Relaxed structures from a DFT study of the bcc Ta(110) / bcc W(110) junction

They can include metastable forms and reference structures, such as a clean host or a free molecule. Learned potentials proposed many of the starting structures, and made any amorphous part.

The stack (Ta20W20), relaxed in r2SCAN under constraints:
40
Lattice="5.6065 0 0 -1.8688 5.2858 0 0 0 34" pbc="T T F"
Ta 0.934 1.321 6.5
Ta 3.738 1.321 6.5
Ta 0 3.964 6.5
Ta 2.803 3.964 6.5
Ta 0 0 8.888
Ta 2.803 0 8.888
Ta -0.934 2.643 8.888
Ta 1.869 2.643 8.888
Ta 0.934 1.321 11.261
Ta 3.738 1.321 11.261
Ta 0 3.964 11.261
Ta 2.803 3.964 11.261
Ta 0 0 13.658
Ta 2.803 0 13.658
Ta -0.934 2.643 13.658
Ta 1.869 2.643 13.658
Ta 0.934 1.321 16.052
Ta 3.738 1.321 16.052
Ta 0 3.964 16.052
Ta 2.803 3.964 16.052
W 0 0 18.317
W 2.804 0 18.317
W -0.934 2.642 18.317
W 1.869 2.642 18.317
W 0.934 1.322 20.499
W 3.737 1.322 20.499
W 0 3.965 20.499
W 2.803 3.965 20.499
W 0 0 22.694
W 2.803 0 22.694
W -0.934 2.643 22.694
W 1.869 2.643 22.694
W 0.934 1.322 24.901
W 3.737 1.322 24.901
W 0 3.964 24.901
W 2.803 3.964 24.901
W 0 0 27.103
W 2.803 0 27.103
W -0.935 2.643 27.103
W 1.868 2.643 27.103

One of the parted halves (Ta20), relaxed in r2SCAN with the first 8 atoms held:
20
Lattice="5.6065 0 0 -1.8688 5.2858 0 0 0 34" pbc="T T F"
Ta 0.934 1.321 6.5
Ta 3.738 1.321 6.5
Ta 0 3.964 6.5
Ta 2.803 3.964 6.5
Ta 0 0 8.888
Ta 2.803 0 8.888
Ta -0.934 2.643 8.888
Ta 1.869 2.643 8.888
Ta 0.935 1.322 11.259
Ta 3.738 1.322 11.26
Ta 0 3.965 11.259
Ta 2.803 3.964 11.26
Ta 0 0 13.641
Ta 2.804 0 13.64
Ta -0.934 2.643 13.641
Ta 1.869 2.643 13.64
Ta 0.933 1.322 15.945
Ta 3.738 1.321 15.945
Ta 0 3.965 15.945
Ta 2.802 3.965 15.944

One of the parted halves (W20), relaxed in r2SCAN with the first 8 atoms held:
20
Lattice="5.6065 0 0 -1.8688 5.2858 0 0 0 34" pbc="T T F"
W 0.934 1.322 24.901
W 3.737 1.322 24.901
W 0 3.964 24.901
W 2.803 3.964 24.901
W 0 0 27.103
W 2.803 0 27.103
W -0.935 2.643 27.103
W 1.868 2.643 27.103
W 0 0.002 18.379
W 2.803 0.001 18.379
W -0.935 2.644 18.379
W 1.869 2.644 18.379
W 0.934 1.323 20.486
W 3.737 1.322 20.485
W 0 3.965 20.485
W 2.803 3.965 20.486
W 0 0.001 22.698
W 2.803 0 22.697
W -0.935 2.643 22.697
W 1.869 2.644 22.698
